Relaxed structures from a DFT study of these cases:
- cleavage on the (100) plane of Al3Sc (Pm-3m); L12 structure
- the (100) surface of Al3Sc (Pm-3m); L12 structure, cut between atomic planes 2.04 Å apart, with Al and Sc outermost on one side and Al on the other

They can include metastable forms, forms that only their symmetry keeps from distorting, and reference structures, such as a clean host or a free molecule. Many lattices were held, and may come from another functional. Learned potentials proposed many of the starting structures, and made any amorphous part.

A slab (12 Al and 4 Sc atoms), relaxed in r2SCAN with the first 4 atoms held:
16
Lattice="4.0828 0 0 0 4.0828 0 0 0 26.8" pbc="T T F"
Sc 0 0 12.374
Al 2.041 2.041 12.374
Al 2.041 0 14.416
Al 0 2.041 14.416
Al 2.041 0.006 6.19
Al 0.009 2.047 6.19
Al 2.043 2.046 8.228
Sc 0.001 0.005 8.283
Al 2.042 0.003 10.32
Al 0 2.044 10.32
Al 2.041 2.038 16.457
Sc 4.082 4.079 16.469
Al 4.082 2.035 18.54
Al 2.041 4.077 18.54
Al 2.041 2.034 20.473
Sc 0 4.076 20.593

The crystal (Al3Sc), relaxed in PBEsol with the lattice free:
{"group": "Pm-3m", "cell": {"a": 4.073}, "sites": [["Al", "3c", 0, 0.5, 0.5], ["Sc", "1a", 0, 0, 0]]}

The crystal (Al3Sc), relaxed in RPBE with the lattice free:
{"group": "Pm-3m", "cell": {"a": 4.136}, "sites": [["Al", "3c", 0, 0.5, 0.5], ["Sc", "1a", 0, 0, 0]]}
